Relaxed structures from a DFT study of Sc on Ti's site at the top of the slip by 1/2[1-10] on (110) in TiN (Fm-3m)

They can include metastable forms and reference structures, such as a clean host or a free molecule. Learned potentials proposed many of the starting structures, and made any amorphous part.

A guest at one site (N60ScTi59), relaxed in r2SCAN with the slip held:
120
Lattice="5.9855 -4.2324 0 5.9855 4.2324 0 0 -2.1162 22.8036" pbc="T T T"
Ti 4.489 -2.116 0.796
Ti 7.482 -2.116 0.794
N 1.496 0 0.794
N 4.489 0 0.794
N 7.482 0 0.795
N 10.475 0 0.794
Ti 4.489 2.116 0.796
Ti 7.482 2.116 0.795
Ti 5.986 -4.232 2.297
N 2.993 -2.116 2.29
N 5.985 -2.116 2.29
N 8.978 -2.116 2.29
Ti 2.992 0 2.297
Ti 5.985 0 2.299
Ti 8.979 0 2.299
N 5.985 2.116 2.29
Ti 4.488 -2.116 3.775
Ti 7.482 -2.116 3.77
N 1.496 0 3.783
N 4.49 0 3.781
N 7.482 0 3.781
N 10.473 0 3.781
Ti 4.49 2.116 3.775
Ti 7.482 2.116 3.771
Ti 5.981 -4.232 5.264
N 2.993 -2.116 5.278
N 5.985 -2.116 5.277
N 8.978 -2.116 5.277
Ti 2.997 0 5.264
Ti 5.988 -0.001 5.27
Ti 8.976 -0.001 5.27
N 5.985 2.116 5.278
Ti 4.489 -2.116 6.788
Ti 7.482 -2.121 6.776
N 1.496 0 6.759
N 4.49 0 6.764
N 7.482 0 6.768
N 10.474 0 6.764
Ti 4.489 2.116 6.788
Ti 7.482 2.121 6.775
Ti 5.984 -4.232 8.281
N 2.995 -2.119 8.288
N 5.983 -2.114 8.288
N 8.981 -2.114 8.288
Ti 2.994 0 8.281
Ti 5.98 0 8.271
Ti 8.983 0 8.271
N 5.983 2.114 8.288
N 1.496 -0.001 9.617
Ti 4.49 -2.116 9.701
Ti 7.482 -2.073 9.67
N 4.479 0 9.725
N 7.482 0 9.705
N 10.485 0 9.725
Ti 4.489 2.116 9.701
Ti 7.482 2.075 9.67
Ti 4.462 -4.233 11.723
Sc 7.482 -4.233 11.664
N 4.489 -2.116 11.7
N 7.482 -2.077 11.685
N 10.475 -2.116 11.7
Ti 4.516 0 11.723
Ti 7.482 0 11.708
N 7.482 2.078 11.686
N 5.952 -4.232 13.137
Ti 2.996 -2.13 13.133
Ti 5.983 -2.102 13.133
Ti 8.981 -2.102 13.133
N 3.026 0 13.137
N 5.997 0 13.125
N 8.967 0 13.125
Ti 5.983 2.102 13.133
Ti 4.477 -4.233 14.631
Ti 7.482 -4.232 14.641
N 1.496 -2.116 14.64
N 4.489 -2.116 14.641
N 7.482 -2.117 14.64
N 10.475 -2.116 14.641
Ti 4.501 0 14.631
Ti 7.482 0 14.621
N 5.985 -4.233 16.13
Ti 2.994 -2.112 16.135
Ti 5.985 -2.12 16.135
Ti 8.979 -2.12 16.135
N 2.993 0 16.13
N 5.993 0 16.137
N 8.971 0 16.137
Ti 5.984 2.12 16.135
Ti 4.492 -4.232 17.632
Ti 7.482 -4.233 17.636
N 1.496 -2.115 17.625
N 4.489 -2.116 17.626
N 7.482 -2.117 17.625
N 10.475 -2.116 17.626
Ti 4.486 0 17.632
Ti 7.482 0.001 17.639
N 5.986 -4.232 19.119
Ti 2.992 -2.117 19.113
Ti 5.986 -2.115 19.112
Ti 8.978 -2.115 19.112
N 2.993 0 19.119
N 5.984 0 19.119
N 8.979 0 19.119
Ti 5.986 2.115 19.113
Ti 4.488 -4.232 20.613
Ti 7.482 -4.232 20.613
N 1.496 -2.117 20.614
N 4.489 -2.116 20.613
N 7.482 -2.116 20.613
N 10.475 -2.116 20.613
Ti 4.49 0 20.613
Ti 7.482 0 20.614
N 5.985 -4.232 22.105
Ti 2.992 -2.116 22.105
Ti 5.986 -2.116 22.105
Ti 8.978 -2.116 22.105
N 2.993 0 22.105
N 5.985 0 22.106
N 8.979 0 22.106
Ti 5.986 2.116 22.105

A guest at one site (N60ScTi59), relaxed in r2SCAN with the slip held:
120
Lattice="5.9855 -4.2324 0 5.9855 4.2324 0 0 -2.1162 22.8036" pbc="T T T"
Ti 4.489 -2.117 0.798
Ti 7.482 -2.117 0.798
N 1.497 0 0.798
N 4.489 0 0.798
N 7.482 0 0.798
N 10.474 0 0.798
Ti 4.49 2.117 0.797
Ti 7.481 2.117 0.797
Ti 5.985 -4.232 2.301
N 2.993 -2.116 2.293
N 5.985 -2.116 2.293
N 8.978 -2.116 2.293
Ti 2.993 0 2.3
Ti 5.985 0 2.3
Ti 8.978 0 2.3
N 5.985 2.116 2.294
Ti 4.489 -2.116 3.778
Ti 7.482 -2.116 3.778
N 1.496 0 3.785
N 4.49 0 3.785
N 7.481 0 3.785
N 10.475 0 3.785
Ti 4.488 2.116 3.777
Ti 7.483 2.116 3.777
Ti 5.985 -4.233 5.274
N 2.992 -2.116 5.281
N 5.985 -2.116 5.283
N 8.979 -2.116 5.281
Ti 2.993 0 5.272
Ti 5.985 0 5.274
Ti 8.978 0 5.272
N 5.985 2.116 5.28
Ti 4.488 -2.116 6.785
Ti 7.483 -2.116 6.785
N 1.496 0 6.77
N 4.49 0 6.77
N 7.481 0 6.77
N 10.475 0 6.77
Ti 4.49 2.116 6.785
Ti 7.481 2.116 6.785
Ti 5.985 -4.231 8.284
N 2.993 -2.116 8.291
N 5.985 -2.116 8.287
N 8.978 -2.116 8.291
Ti 2.993 0 8.277
Ti 5.985 -0.001 8.284
Ti 8.978 0 8.277
N 5.985 2.116 8.295
Ti 4.487 -2.116 9.69
Ti 7.484 -2.116 9.69
N 1.499 -0.002 9.705
N 4.487 0.001 9.705
N 7.484 0.001 9.705
N 10.472 -0.002 9.705
Ti 4.488 2.116 9.686
Ti 7.483 2.116 9.686
N 1.483 -2.116 11.691
N 4.417 -2.116 11.653
N 7.554 -2.116 11.653
N 10.488 -2.116 11.691
Ti 1.514 -0.023 11.696
Ti 4.472 0.022 11.696
Ti 7.499 0.022 11.696
Ti 10.457 -0.023 11.696
N 5.985 -4.26 13.094
Ti 2.99 -2.116 13.12
Sc 5.985 -2.116 13.093
Ti 8.981 -2.116 13.12
N 2.993 0 13.115
N 5.985 0.028 13.094
N 8.978 0 13.115
Ti 5.985 2.116 13.123
Ti 4.481 -4.243 14.624
Ti 7.49 -4.243 14.624
N 1.495 -2.116 14.634
N 10.476 -2.116 14.634
Ti 4.48 0.01 14.624
Ti 7.491 0.01 14.624
N 4.466 -2.116 14.66
N 7.505 -2.116 14.66
N 5.985 -4.236 16.127
Ti 2.979 -2.116 16.141
Ti 5.985 -2.116 16.147
Ti 8.992 -2.116 16.141
N 2.993 0 16.131
N 5.985 0.003 16.127
N 8.978 0 16.131
Ti 5.985 2.117 16.138
Ti 4.489 -4.229 17.634
Ti 7.482 -4.229 17.634
N 1.492 -2.116 17.631
N 4.488 -2.116 17.624
N 7.483 -2.116 17.624
N 10.479 -2.116 17.631
Ti 4.49 -0.004 17.634
Ti 7.481 -0.004 17.634
N 5.985 -4.232 19.118
Ti 2.995 -2.116 19.11
Ti 5.985 -2.116 19.116
Ti 8.976 -2.116 19.11
N 2.993 0 19.119
N 5.985 -0.001 19.118
N 8.978 0 19.119
Ti 5.985 2.116 19.108
Ti 4.49 -4.233 20.615
Ti 7.481 -4.233 20.615
N 1.497 -2.116 20.615
N 4.488 -2.116 20.615
N 7.483 -2.116 20.615
N 10.474 -2.116 20.615
Ti 4.489 0.001 20.615
Ti 7.482 0.001 20.615
N 5.985 -4.232 22.108
Ti 2.993 -2.116 22.108
Ti 5.985 -2.117 22.108
Ti 8.978 -2.116 22.108
N 2.993 0 22.108
N 5.985 0 22.108
N 8.978 0 22.108
Ti 5.985 2.116 22.11

A guest at one site (N60ScTi59), relaxed in r2SCAN with the slip held:
120
Lattice="5.9855 -4.2324 0 5.9855 4.2324 0 0 -2.1162 22.8036" pbc="T T T"
Ti 4.489 -2.116 0.8
Ti 7.482 -2.116 0.799
N 1.496 0 0.8
N 4.489 0 0.8
N 7.482 0 0.8
N 10.475 0 0.8
Ti 4.489 2.116 0.8
Ti 7.482 2.116 0.801
Ti 5.986 -4.232 2.302
N 2.993 -2.116 2.295
N 5.986 -2.116 2.295
N 8.978 -2.116 2.295
Ti 2.993 0 2.302
Ti 5.986 0 2.302
Ti 8.978 0 2.302
N 5.985 2.116 2.295
Ti 4.488 -2.116 3.779
Ti 7.482 -2.116 3.778
N 1.496 0 3.787
N 4.489 0 3.787
N 7.482 0 3.787
N 10.475 0 3.787
Ti 4.49 2.116 3.779
Ti 7.482 2.116 3.779
Ti 5.985 -4.232 5.274
N 2.993 -2.116 5.283
N 5.986 -2.116 5.283
N 8.978 -2.116 5.283
Ti 2.993 0 5.274
Ti 5.986 0 5.274
Ti 8.978 0 5.274
N 5.986 2.116 5.283
Ti 4.489 -2.116 6.784
Ti 7.482 -2.116 6.786
N 1.496 0 6.771
N 4.489 0 6.771
N 7.482 0 6.771
N 10.475 0 6.771
Ti 4.489 2.116 6.784
Ti 7.482 2.117 6.786
Ti 5.986 -4.232 8.281
N 2.992 -2.116 8.292
N 5.986 -2.116 8.292
N 8.978 -2.116 8.292
Ti 2.992 0 8.281
Ti 5.986 0 8.28
Ti 8.978 0 8.28
N 5.986 2.116 8.292
Ti 4.489 -2.116 9.686
Ti 7.482 -2.113 9.691
N 1.496 0 9.706
N 4.49 0 9.698
N 7.482 0 9.706
N 10.474 0 9.698
Ti 4.489 2.116 9.686
Ti 7.482 2.114 9.692
Ti 4.472 -4.233 11.686
Ti 7.482 -4.233 11.691
N 1.496 -2.115 11.685
N 4.489 -2.116 11.679
N 7.482 -2.116 11.685
N 10.474 -2.116 11.679
Ti 4.507 0 11.686
Ti 7.482 0 11.703
N 5.96 -4.232 13.072
Ti 3 -2.128 13.105
Ti 5.978 -2.104 13.105
Ti 8.986 -2.104 13.105
N 3.018 0 13.072
N 5.991 0 13.104
N 8.973 0 13.104
Ti 5.979 2.104 13.105
Ti 4.473 -4.233 14.605
Sc 7.482 -4.232 14.635
N 1.496 -2.15 14.631
N 4.489 -2.116 14.629
N 7.482 -2.082 14.631
N 10.475 -2.116 14.629
Ti 4.505 0 14.605
Ti 7.482 0 14.613
Ti 3.001 -2.13 16.139
Ti 5.977 -2.102 16.139
Ti 8.987 -2.102 16.139
N 5.99 0 16.125
N 8.974 0 16.125
Ti 5.977 2.102 16.139
N 5.953 -4.233 16.158
N 3.025 0 16.158
Ti 4.483 -4.232 17.635
Ti 7.482 -4.232 17.649
N 1.496 -2.117 17.626
N 4.489 -2.116 17.63
N 7.482 -2.115 17.626
N 10.474 -2.116 17.63
Ti 4.496 0 17.635
Ti 7.482 0 17.64
N 5.983 -4.232 19.123
Ti 2.993 -2.115 19.113
Ti 5.986 -2.117 19.113
Ti 8.978 -2.117 19.113
N 2.995 0 19.123
N 5.99 0 19.126
N 8.974 0 19.126
Ti 5.985 2.117 19.113
Ti 4.489 -4.232 20.616
Ti 7.482 -4.233 20.621
N 1.496 -2.116 20.617
N 4.489 -2.116 20.618
N 7.482 -2.116 20.617
N 10.475 -2.116 20.618
Ti 4.489 0 20.616
Ti 7.482 0 20.619
N 5.985 -4.232 22.11
Ti 2.992 -2.116 22.111
Ti 5.986 -2.116 22.111
Ti 8.978 -2.116 22.111
N 2.994 0 22.11
N 5.985 0 22.111
N 8.979 0 22.111
Ti 5.986 2.116 22.111

A guest at one site (N60ScTi59), relaxed in r2SCAN with the slip held:
120
Lattice="5.9855 -4.2324 0 5.9855 4.2324 0 0 -2.1162 22.8036" pbc="T T T"
Ti 4.482 -2.116 0.81
Ti 7.482 -2.116 0.822
N 1.496 -0.001 0.805
N 4.489 0 0.808
N 7.482 0.001 0.805
N 10.475 0 0.808
Ti 4.496 2.116 0.81
Ti 7.482 2.116 0.803
Ti 5.984 -4.231 2.309
N 2.987 -2.116 2.308
N 5.984 -2.116 2.303
N 8.98 -2.116 2.303
Ti 2.994 0.001 2.309
Ti 5.984 -0.001 2.309
Ti 8.979 -0.001 2.309
N 5.992 2.116 2.308
Ti 4.491 -2.116 3.787
Ti 7.482 -2.117 3.789
N 1.496 0 3.795
N 4.489 0 3.796
N 7.482 0 3.795
N 10.475 0 3.796
Ti 4.487 2.116 3.787
Ti 7.482 2.117 3.79
Ti 5.985 -4.233 5.284
N 2.994 -2.116 5.292
N 5.985 -2.116 5.292
N 8.978 -2.116 5.292
Ti 2.993 0 5.284
Ti 5.986 0 5.284
Ti 8.978 0 5.284
N 5.985 2.116 5.292
Ti 4.489 -2.116 6.794
Ti 7.482 -2.116 6.793
N 1.496 0 6.78
N 4.489 0 6.78
N 7.482 0 6.78
N 10.475 0 6.78
Ti 4.489 2.116 6.794
Ti 7.482 2.116 6.794
Ti 5.985 -4.232 8.289
N 2.993 -2.116 8.301
N 5.985 -2.116 8.301
N 8.978 -2.116 8.301
Ti 2.993 0 8.289
Ti 5.986 0 8.289
Ti 8.978 0 8.289
N 5.985 2.116 8.301
Ti 4.489 -2.116 9.697
Ti 7.482 -2.116 9.696
N 1.496 0 9.713
N 4.489 0 9.713
N 7.482 0 9.713
N 10.475 0 9.713
Ti 4.489 2.117 9.697
Ti 7.482 2.117 9.697
Ti 4.488 -4.233 11.705
Ti 7.482 -4.232 11.705
N 1.496 -2.116 11.689
N 4.49 -2.116 11.689
N 7.482 -2.116 11.689
N 10.474 -2.116 11.689
Ti 4.49 0 11.705
Ti 7.482 -0.001 11.704
N 5.985 -4.232 13.1
Ti 2.992 -2.117 13.112
Ti 5.986 -2.116 13.111
Ti 8.978 -2.116 13.111
N 2.993 0 13.1
N 5.985 0 13.1
N 8.978 0 13.1
Ti 5.986 2.115 13.112
Ti 4.49 -4.233 14.608
Ti 7.482 -4.232 14.604
N 1.496 -2.115 14.623
N 4.489 -2.116 14.621
N 7.482 -2.117 14.623
N 10.475 -2.116 14.621
Ti 4.488 0 14.608
Ti 7.482 0 14.606
N 5.984 -4.233 16.11
Ti 2.994 -2.114 16.121
Ti 5.984 -2.118 16.121
Ti 8.979 -2.118 16.121
N 2.994 0 16.11
N 5.991 0 16.106
N 8.973 0 16.106
Ti 5.984 2.118 16.121
Ti 4.478 -4.232 17.613
Ti 7.482 -4.232 17.599
N 1.496 -2.118 17.61
N 4.489 -2.116 17.606
N 7.482 -2.114 17.61
N 10.475 -2.116 17.606
Ti 4.5 0 17.613
Ti 7.482 0 17.62
N 5.958 -4.232 19.077
Ti 3.002 -2.127 19.092
Ti 5.976 -2.105 19.092
Ti 8.987 -2.105 19.092
N 3.021 0 19.077
N 5.987 0 19.107
N 8.977 0 19.107
Ti 5.976 2.105 19.092
Ti 4.471 -4.232 20.611
Sc 7.482 -4.232 20.611
N 1.496 -2.15 20.611
N 4.489 -2.116 20.61
N 7.482 -2.082 20.61
N 10.475 -2.116 20.61
Ti 4.508 0 20.611
Ti 7.482 0 20.606
N 5.955 -4.232 22.139
Ti 3.002 -2.132 22.117
Ti 5.976 -2.1 22.117
Ti 8.988 -2.1 22.117
N 3.023 0 22.139
N 5.989 0 22.111
N 8.975 0 22.111
Ti 5.976 2.1 22.117

A guest at one site (N60ScTi59), relaxed in r2SCAN with the slip held:
120
Lattice="5.9855 -4.2324 0 5.9855 4.2324 0 0 -2.1162 22.8036" pbc="T T T"
Ti 4.479 -2.131 0.809
Ti 7.492 -2.131 0.809
N 1.494 0 0.801
N 4.459 0 0.83
N 7.512 0 0.83
N 10.477 0 0.801
Ti 4.479 2.131 0.809
Ti 7.492 2.131 0.809
Ti 5.985 -4.232 2.307
N 2.993 -2.116 2.306
N 5.985 -2.118 2.302
N 8.978 -2.116 2.306
Ti 2.985 0 2.314
Ti 5.985 0 2.327
Ti 8.986 0 2.314
N 5.985 2.118 2.302
Ti 4.488 -2.115 3.787
Ti 7.483 -2.115 3.787
N 1.49 0 3.802
N 4.487 0 3.797
N 7.484 0 3.797
N 10.481 0 3.802
Ti 4.488 2.115 3.787
Ti 7.483 2.115 3.787
Ti 5.985 -4.232 5.286
N 2.993 -2.116 5.294
N 5.985 -2.116 5.292
N 8.978 -2.116 5.294
Ti 2.996 0 5.284
Ti 5.985 -0.001 5.287
Ti 8.975 0 5.284
N 5.985 2.116 5.292
Ti 4.49 -2.117 6.797
Ti 7.481 -2.117 6.797
N 1.497 0 6.782
N 4.489 0 6.782
N 7.482 0 6.782
N 10.474 0 6.782
Ti 4.489 2.117 6.797
Ti 7.482 2.117 6.797
Ti 5.985 -4.232 8.292
N 2.993 -2.116 8.303
N 5.985 -2.116 8.303
N 8.978 -2.116 8.303
Ti 2.993 0 8.291
Ti 5.985 0 8.29
Ti 8.978 0 8.291
N 5.985 2.116 8.303
Ti 4.489 -2.116 9.699
Ti 7.482 -2.116 9.699
N 1.496 0 9.715
N 4.49 0 9.714
N 7.481 0 9.714
N 10.475 0 9.715
Ti 4.489 2.116 9.699
Ti 7.482 2.116 9.699
Ti 4.489 -4.233 11.707
Ti 7.482 -4.233 11.707
N 1.496 -2.116 11.691
N 4.49 -2.116 11.692
N 7.481 -2.116 11.692
N 10.475 -2.116 11.691
Ti 4.489 0 11.707
Ti 7.482 0 11.707
N 5.985 -4.232 13.103
Ti 2.993 -2.116 13.115
Ti 5.985 -2.116 13.116
Ti 8.978 -2.116 13.115
N 2.993 0 13.103
N 5.985 0 13.103
N 8.978 0 13.103
Ti 5.985 2.116 13.114
Ti 4.489 -4.233 14.609
Ti 7.482 -4.233 14.609
N 1.497 -2.116 14.624
N 4.489 -2.116 14.624
N 7.482 -2.116 14.624
N 10.474 -2.116 14.624
Ti 4.49 0.001 14.609
Ti 7.481 0.001 14.609
N 5.985 -4.232 16.113
Ti 2.996 -2.116 16.122
Ti 5.985 -2.116 16.119
Ti 8.975 -2.116 16.122
N 2.993 0 16.112
N 5.985 0 16.113
N 8.978 0 16.112
Ti 5.985 2.116 16.12
Ti 4.488 -4.231 17.619
Ti 7.483 -4.231 17.619
N 1.49 -2.116 17.604
N 4.487 -2.116 17.609
N 7.484 -2.116 17.609
N 10.481 -2.116 17.604
Ti 4.488 -0.002 17.619
Ti 7.483 -0.002 17.619
N 5.985 -4.234 19.104
Ti 2.985 -2.116 19.092
Ti 5.985 -2.116 19.079
Ti 8.986 -2.116 19.092
N 2.993 0 19.1
N 5.985 0.001 19.104
N 8.978 0 19.1
Ti 5.985 2.116 19.099
Ti 4.479 -4.247 20.597
Ti 7.492 -4.247 20.597
N 1.494 -2.116 20.605
N 4.459 -2.116 20.576
N 7.512 -2.116 20.576
N 10.477 -2.116 20.605
Ti 4.479 0.015 20.597
Ti 7.492 0.015 20.597
N 5.985 -4.266 22.104
Ti 2.976 -2.116 22.105
Sc 5.985 -2.116 22.105
Ti 8.995 -2.116 22.105
N 2.993 0 22.105
N 5.985 0.033 22.105
N 8.978 0 22.105
Ti 5.985 2.116 22.105
